Relaxed structures from a DFT study of CH3C(CH)OH adsorbed on Ir(111)

They can include metastable forms and reference structures, such as a clean host or a free molecule. Learned potentials proposed many of the starting structures, and made any amorphous part.

A slab (C3H5Ir96O), relaxed in rev-vdW-DF2 with the first 64 atoms held:
105
Lattice="10.9144 0 0 -5.4572 9.4522 0 0 0 27.5" pbc="T T F"
Ir 1.364 0.788 6
Ir 4.093 0.788 6
Ir 6.822 0.788 6
Ir 9.55 0.788 6
Ir 0 3.151 6
Ir 2.729 3.151 6
Ir 5.457 3.151 6
Ir 8.186 3.151 6
Ir -1.364 5.514 6
Ir 1.364 5.514 6
Ir 4.093 5.514 6
Ir 6.822 5.514 6
Ir -2.729 7.877 6
Ir 0 7.877 6
Ir 2.729 7.877 6
Ir 5.457 7.877 6
Ir 0 0 8.228
Ir 2.729 0 8.228
Ir 5.457 0 8.228
Ir 8.186 0 8.228
Ir -1.364 2.363 8.228
Ir 1.364 2.363 8.228
Ir 4.093 2.363 8.228
Ir 6.822 2.363 8.228
Ir -2.729 4.726 8.228
Ir 0 4.726 8.228
Ir 2.729 4.726 8.228
Ir 5.457 4.726 8.228
Ir -4.093 7.089 8.228
Ir -1.364 7.089 8.228
Ir 1.364 7.089 8.228
Ir 4.093 7.089 8.228
Ir 0 1.575 10.456
Ir 2.729 1.575 10.456
Ir 5.457 1.575 10.456
Ir 8.186 1.575 10.456
Ir -1.364 3.938 10.456
Ir 1.364 3.938 10.456
Ir 4.093 3.938 10.456
Ir 6.822 3.938 10.456
Ir -2.729 6.301 10.456
Ir 0 6.301 10.456
Ir 2.729 6.301 10.456
Ir 5.457 6.301 10.456
Ir -4.093 8.665 10.456
Ir -1.364 8.665 10.456
Ir 1.364 8.665 10.456
Ir 4.093 8.665 10.456
Ir 1.364 0.788 12.684
Ir 4.093 0.788 12.684
Ir 6.822 0.788 12.684
Ir 9.55 0.788 12.684
Ir 0 3.151 12.684
Ir 2.729 3.151 12.684
Ir 5.457 3.151 12.684
Ir 8.186 3.151 12.684
Ir -1.364 5.514 12.684
Ir 1.364 5.514 12.684
Ir 4.093 5.514 12.684
Ir 6.822 5.514 12.684
Ir -2.729 7.877 12.684
Ir 0 7.877 12.684
Ir 2.729 7.877 12.684
Ir 5.457 7.877 12.684
Ir 0.003 0.002 14.916
Ir 8.199 0 14.897
Ir 1.363 2.346 14.904
Ir -1.356 2.351 14.902
Ir 4.092 2.352 14.897
Ir 6.83 2.353 14.904
Ir -2.724 4.722 14.907
Ir 0.005 4.718 14.896
Ir 2.731 4.72 14.903
Ir 5.461 4.728 14.893
Ir -4.091 7.097 14.906
Ir -1.363 7.087 14.898
Ir 1.375 7.087 14.897
Ir 4.107 7.096 14.911
Ir -2.737 9.446 14.897
Ir 0.001 9.443 14.912
Ir 2.759 1.573 17.069
Ir 5.47 1.563 17.083
Ir 8.181 1.572 17.073
Ir -1.35 3.941 17.078
Ir 1.38 3.94 17.081
Ir 4.104 3.919 17.079
Ir 6.831 3.922 17.081
Ir 5.473 6.245 17.066
Ir -2.708 6.282 17.087
Ir 0.014 6.296 17.079
Ir 2.732 6.285 17.085
Ir 1.391 8.646 17.08
Ir -1.368 8.654 17.086
Ir 0.007 1.617 17.178
Ir -4.075 8.631 17.19
Ir 4.103 8.639 17.185
C 5.453 8.901 18.739
C 0.038 0.856 19.236
H 1.956 0.716 19.471
H 5.466 8.105 19.507
H 8.829 1.153 19.61
O 1.213 1.201 19.901
C 9.8 1.359 20.083
H -1.018 2.439 20.258
H 9.831 0.843 21.06

A slab (C3H5Ir96O), relaxed in rev-vdW-DF2 with the first 64 atoms held:
105
Lattice="10.9144 0 0 -5.4572 9.4522 0 0 0 27.5" pbc="T T F"
Ir 1.364 0.788 6
Ir 4.093 0.788 6
Ir 6.822 0.788 6
Ir 9.55 0.788 6
Ir 0 3.151 6
Ir 2.729 3.151 6
Ir 5.457 3.151 6
Ir 8.186 3.151 6
Ir -1.364 5.514 6
Ir 1.364 5.514 6
Ir 4.093 5.514 6
Ir 6.822 5.514 6
Ir -2.729 7.877 6
Ir 0 7.877 6
Ir 2.729 7.877 6
Ir 5.457 7.877 6
Ir 0 0 8.228
Ir 2.729 0 8.228
Ir 5.457 0 8.228
Ir 8.186 0 8.228
Ir -1.364 2.363 8.228
Ir 1.364 2.363 8.228
Ir 4.093 2.363 8.228
Ir 6.822 2.363 8.228
Ir -2.729 4.726 8.228
Ir 0 4.726 8.228
Ir 2.729 4.726 8.228
Ir 5.457 4.726 8.228
Ir -4.093 7.089 8.228
Ir -1.364 7.089 8.228
Ir 1.364 7.089 8.228
Ir 4.093 7.089 8.228
Ir 0 1.575 10.456
Ir 2.729 1.575 10.456
Ir 5.457 1.575 10.456
Ir 8.186 1.575 10.456
Ir -1.364 3.938 10.456
Ir 1.364 3.938 10.456
Ir 4.093 3.938 10.456
Ir 6.822 3.938 10.456
Ir -2.729 6.301 10.456
Ir 0 6.301 10.456
Ir 2.729 6.301 10.456
Ir 5.457 6.301 10.456
Ir -4.093 8.665 10.456
Ir -1.364 8.665 10.456
Ir 1.364 8.665 10.456
Ir 4.093 8.665 10.456
Ir 1.364 0.788 12.684
Ir 4.093 0.788 12.684
Ir 6.822 0.788 12.684
Ir 9.55 0.788 12.684
Ir 0 3.151 12.684
Ir 2.729 3.151 12.684
Ir 5.457 3.151 12.684
Ir 8.186 3.151 12.684
Ir -1.364 5.514 12.684
Ir 1.364 5.514 12.684
Ir 4.093 5.514 12.684
Ir 6.822 5.514 12.684
Ir -2.729 7.877 12.684
Ir 0 7.877 12.684
Ir 2.729 7.877 12.684
Ir 5.457 7.877 12.684
Ir 2.741 0.014 14.908
Ir 5.467 0 14.902
Ir -1.355 2.361 14.898
Ir 1.374 2.375 14.909
Ir 4.1 2.371 14.893
Ir 6.825 2.365 14.898
Ir -2.725 4.72 14.908
Ir 0.008 4.723 14.898
Ir 2.728 4.713 14.906
Ir 5.439 4.705 14.931
Ir -4.085 7.079 14.884
Ir -1.351 7.08 14.897
Ir 1.388 7.074 14.93
Ir 4.097 7.075 14.915
Ir -5.447 9.45 14.896
Ir 2.739 9.447 14.895
Ir -0.008 1.549 17.08
Ir 2.754 1.515 17.07
Ir 5.49 1.559 17.083
Ir 8.203 1.567 17.083
Ir -1.341 3.924 17.08
Ir 6.852 3.926 17.089
Ir -2.711 6.298 17.079
Ir 0.002 6.292 17.078
Ir 2.733 6.333 17.1
Ir 5.515 6.311 17.067
Ir -1.342 8.642 17.08
Ir -4.069 8.654 17.079
Ir 1.375 8.676 17.081
Ir 4.121 8.67 17.084
Ir 1.339 3.924 17.182
Ir 4.151 3.947 17.249
C 2.569 3.522 18.732
C 3.543 4.466 19.229
H 2.512 2.57 19.293
O 3.053 5.829 19.269
H 3.813 6.418 19.484
H 4.778 3.123 20.351
C 4.446 4.168 20.392
H 5.344 4.804 20.363
H 3.913 4.344 21.342

A slab (C3H5Ir96O), relaxed in rev-vdW-DF2 with the first 64 atoms held:
105
Lattice="10.9144 0 0 -5.4572 9.4522 0 0 0 27.5" pbc="T T F"
Ir 1.364 0.788 6
Ir 4.093 0.788 6
Ir 6.822 0.788 6
Ir 9.55 0.788 6
Ir 0 3.151 6
Ir 2.729 3.151 6
Ir 5.457 3.151 6
Ir 8.186 3.151 6
Ir -1.364 5.514 6
Ir 1.364 5.514 6
Ir 4.093 5.514 6
Ir 6.822 5.514 6
Ir -2.729 7.877 6
Ir 0 7.877 6
Ir 2.729 7.877 6
Ir 5.457 7.877 6
Ir 0 0 8.228
Ir 2.729 0 8.228
Ir 5.457 0 8.228
Ir 8.186 0 8.228
Ir -1.364 2.363 8.228
Ir 1.364 2.363 8.228
Ir 4.093 2.363 8.228
Ir 6.822 2.363 8.228
Ir -2.729 4.726 8.228
Ir 0 4.726 8.228
Ir 2.729 4.726 8.228
Ir 5.457 4.726 8.228
Ir -4.093 7.089 8.228
Ir -1.364 7.089 8.228
Ir 1.364 7.089 8.228
Ir 4.093 7.089 8.228
Ir 0 1.575 10.456
Ir 2.729 1.575 10.456
Ir 5.457 1.575 10.456
Ir 8.186 1.575 10.456
Ir -1.364 3.938 10.456
Ir 1.364 3.938 10.456
Ir 4.093 3.938 10.456
Ir 6.822 3.938 10.456
Ir -2.729 6.301 10.456
Ir 0 6.301 10.456
Ir 2.729 6.301 10.456
Ir 5.457 6.301 10.456
Ir -4.093 8.665 10.456
Ir -1.364 8.665 10.456
Ir 1.364 8.665 10.456
Ir 4.093 8.665 10.456
Ir 1.364 0.788 12.684
Ir 4.093 0.788 12.684
Ir 6.822 0.788 12.684
Ir 9.55 0.788 12.684
Ir 0 3.151 12.684
Ir 2.729 3.151 12.684
Ir 5.457 3.151 12.684
Ir 8.186 3.151 12.684
Ir -1.364 5.514 12.684
Ir 1.364 5.514 12.684
Ir 4.093 5.514 12.684
Ir 6.822 5.514 12.684
Ir -2.729 7.877 12.684
Ir 0 7.877 12.684
Ir 2.729 7.877 12.684
Ir 5.457 7.877 12.684
Ir -1.355 2.363 14.898
Ir 1.369 2.383 14.929
Ir 4.09 2.359 14.895
Ir 6.824 2.36 14.894
Ir -2.723 4.724 14.898
Ir 0.011 4.725 14.896
Ir 2.729 4.73 14.911
Ir 5.457 4.726 14.896
Ir -1.34 7.07 14.937
Ir 1.378 7.077 14.9
Ir 4.09 7.079 14.9
Ir 6.822 7.085 14.903
Ir -2.73 9.447 14.901
Ir 0.002 9.445 14.899
Ir 2.732 9.442 14.899
Ir 5.458 9.449 14.899
Ir 0.001 1.559 17.082
Ir 2.737 1.557 17.081
Ir 5.465 1.566 17.08
Ir 8.199 1.565 17.078
Ir -1.391 3.91 17.076
Ir 4.15 3.903 17.073
Ir 6.834 3.93 17.081
Ir -2.748 6.293 17.084
Ir 5.454 6.293 17.082
Ir 4.093 8.644 17.081
Ir -4.095 8.659 17.081
Ir -1.369 8.67 17.081
Ir 1.37 8.705 17.077
Ir 1.376 3.873 17.202
Ir -0.058 6.331 17.151
Ir 2.763 6.309 17.193
C 1.463 5.559 18.537
H 0.487 6.198 18.892
H 3.518 4.604 19.429
C 1.609 4.468 19.469
H -0.483 4.226 19.915
O 2.82 4.172 19.988
C 0.496 3.985 20.347
H 0.569 2.897 20.482
H 0.592 4.459 21.338

A slab (C3H5Ir96O), relaxed in rev-vdW-DF2 with the first 64 atoms held:
105
Lattice="10.9144 0 0 -5.4572 9.4522 0 0 0 27.5" pbc="T T F"
Ir 1.364 0.788 6
Ir 4.093 0.788 6
Ir 6.822 0.788 6
Ir 9.55 0.788 6
Ir 0 3.151 6
Ir 2.729 3.151 6
Ir 5.457 3.151 6
Ir 8.186 3.151 6
Ir -1.364 5.514 6
Ir 1.364 5.514 6
Ir 4.093 5.514 6
Ir 6.822 5.514 6
Ir -2.729 7.877 6
Ir 0 7.877 6
Ir 2.729 7.877 6
Ir 5.457 7.877 6
Ir 0 0 8.228
Ir 2.729 0 8.228
Ir 5.457 0 8.228
Ir 8.186 0 8.228
Ir -1.364 2.363 8.228
Ir 1.364 2.363 8.228
Ir 4.093 2.363 8.228
Ir 6.822 2.363 8.228
Ir -2.729 4.726 8.228
Ir 0 4.726 8.228
Ir 2.729 4.726 8.228
Ir 5.457 4.726 8.228
Ir -4.093 7.089 8.228
Ir -1.364 7.089 8.228
Ir 1.364 7.089 8.228
Ir 4.093 7.089 8.228
Ir 0 1.575 10.456
Ir 2.729 1.575 10.456
Ir 5.457 1.575 10.456
Ir 8.186 1.575 10.456
Ir -1.364 3.938 10.456
Ir 1.364 3.938 10.456
Ir 4.093 3.938 10.456
Ir 6.822 3.938 10.456
Ir -2.729 6.301 10.456
Ir 0 6.301 10.456
Ir 2.729 6.301 10.456
Ir 5.457 6.301 10.456
Ir -4.093 8.665 10.456
Ir -1.364 8.665 10.456
Ir 1.364 8.665 10.456
Ir 4.093 8.665 10.456
Ir 1.364 0.788 12.684
Ir 4.093 0.788 12.684
Ir 6.822 0.788 12.684
Ir 9.55 0.788 12.684
Ir 0 3.151 12.684
Ir 2.729 3.151 12.684
Ir 5.457 3.151 12.684
Ir 8.186 3.151 12.684
Ir -1.364 5.514 12.684
Ir 1.364 5.514 12.684
Ir 4.093 5.514 12.684
Ir 6.822 5.514 12.684
Ir -2.729 7.877 12.684
Ir 0 7.877 12.684
Ir 2.729 7.877 12.684
Ir 5.457 7.877 12.684
Ir 2.732 0.007 14.888
Ir -1.359 2.363 14.895
Ir 1.377 2.378 14.914
Ir 4.095 2.375 14.902
Ir 6.825 2.362 14.893
Ir -2.728 4.723 14.906
Ir 0.018 4.729 14.91
Ir 2.737 4.733 14.892
Ir 5.45 4.728 14.895
Ir -1.355 7.086 14.897
Ir 1.381 7.075 14.915
Ir 4.086 7.072 14.922
Ir 6.818 7.085 14.896
Ir 2.733 9.443 14.894
Ir 0.006 9.45 14.911
Ir 5.455 9.45 14.905
Ir 2.74 1.529 17.074
Ir 0.006 1.571 17.082
Ir 5.473 1.574 17.088
Ir 8.199 1.576 17.079
Ir -1.365 3.929 17.081
Ir 1.33 3.915 17.143
Ir 6.834 3.934 17.087
Ir -2.719 6.302 17.081
Ir -0.038 6.316 17.079
Ir 5.516 6.312 17.079
Ir -4.08 8.662 17.079
Ir -1.361 8.66 17.081
Ir 1.36 8.687 17.08
Ir 4.116 8.683 17.077
Ir 4.16 3.902 17.166
Ir 2.733 6.358 17.296
C 2.788 4.666 18.406
H 2.75 7.052 18.736
H 3.341 2.663 19.553
C 2.242 4.207 19.625
H 0.861 5.811 19.951
O 2.687 3.077 20.177
C 1.303 4.968 20.492
H 0.51 4.303 20.862
H 1.859 5.348 21.367

A slab (C3H5Ir96O), relaxed in rev-vdW-DF2 with the first 64 atoms held:
105
Lattice="10.9144 0 0 -5.4572 9.4522 0 0 0 27.5" pbc="T T F"
Ir 1.364 0.788 6
Ir 4.093 0.788 6
Ir 6.822 0.788 6
Ir 9.55 0.788 6
Ir 0 3.151 6
Ir 2.729 3.151 6
Ir 5.457 3.151 6
Ir 8.186 3.151 6
Ir -1.364 5.514 6
Ir 1.364 5.514 6
Ir 4.093 5.514 6
Ir 6.822 5.514 6
Ir -2.729 7.877 6
Ir 0 7.877 6
Ir 2.729 7.877 6
Ir 5.457 7.877 6
Ir 0 0 8.228
Ir 2.729 0 8.228
Ir 5.457 0 8.228
Ir 8.186 0 8.228
Ir -1.364 2.363 8.228
Ir 1.364 2.363 8.228
Ir 4.093 2.363 8.228
Ir 6.822 2.363 8.228
Ir -2.729 4.726 8.228
Ir 0 4.726 8.228
Ir 2.729 4.726 8.228
Ir 5.457 4.726 8.228
Ir -4.093 7.089 8.228
Ir -1.364 7.089 8.228
Ir 1.364 7.089 8.228
Ir 4.093 7.089 8.228
Ir 0 1.575 10.456
Ir 2.729 1.575 10.456
Ir 5.457 1.575 10.456
Ir 8.186 1.575 10.456
Ir -1.364 3.938 10.456
Ir 1.364 3.938 10.456
Ir 4.093 3.938 10.456
Ir 6.822 3.938 10.456
Ir -2.729 6.301 10.456
Ir 0 6.301 10.456
Ir 2.729 6.301 10.456
Ir 5.457 6.301 10.456
Ir -4.093 8.665 10.456
Ir -1.364 8.665 10.456
Ir 1.364 8.665 10.456
Ir 4.093 8.665 10.456
Ir 1.364 0.788 12.684
Ir 4.093 0.788 12.684
Ir 6.822 0.788 12.684
Ir 9.55 0.788 12.684
Ir 0 3.151 12.684
Ir 2.729 3.151 12.684
Ir 5.457 3.151 12.684
Ir 8.186 3.151 12.684
Ir -1.364 5.514 12.684
Ir 1.364 5.514 12.684
Ir 4.093 5.514 12.684
Ir 6.822 5.514 12.684
Ir -2.729 7.877 12.684
Ir 0 7.877 12.684
Ir 2.729 7.877 12.684
Ir 5.457 7.877 12.684
Ir 2.731 0.003 14.883
Ir 5.456 0 14.9
Ir 8.19 0.008 14.892
Ir -1.35 2.347 14.914
Ir 1.357 2.345 14.908
Ir 4.088 2.363 14.896
Ir 6.821 2.367 14.895
Ir -2.726 4.721 14.908
Ir 0.003 4.71 14.9
Ir 2.726 4.724 14.911
Ir 5.458 4.758 14.944
Ir -4.086 7.097 14.9
Ir -1.36 7.086 14.89
Ir 1.37 7.086 14.895
Ir 4.104 7.097 14.912
Ir -5.452 9.448 14.906
Ir 2.748 1.569 17.074
Ir 5.454 1.573 17.08
Ir 8.15 1.59 17.067
Ir -1.349 3.92 17.091
Ir 1.356 3.905 17.088
Ir 4.09 3.925 17.087
Ir 6.827 3.927 17.091
Ir -2.687 6.268 17.075
Ir 0.014 6.285 17.076
Ir 2.723 6.291 17.083
Ir 5.47 6.295 17.124
Ir -4.016 8.628 17.122
Ir -1.346 8.654 17.073
Ir 1.352 8.653 17.077
Ir 4.022 8.671 17.13
Ir 0.002 1.524 17.237
C 10.453 0.069 18.727
C -4.766 8.639 19.075
O 5.664 7.269 19.353
H 9.845 0.491 19.546
H 6.427 6.765 19.707
H 1.946 0.664 20.004
C -3.847 9.087 20.19
H -2.951 8.451 20.259
H -4.388 9.059 21.152
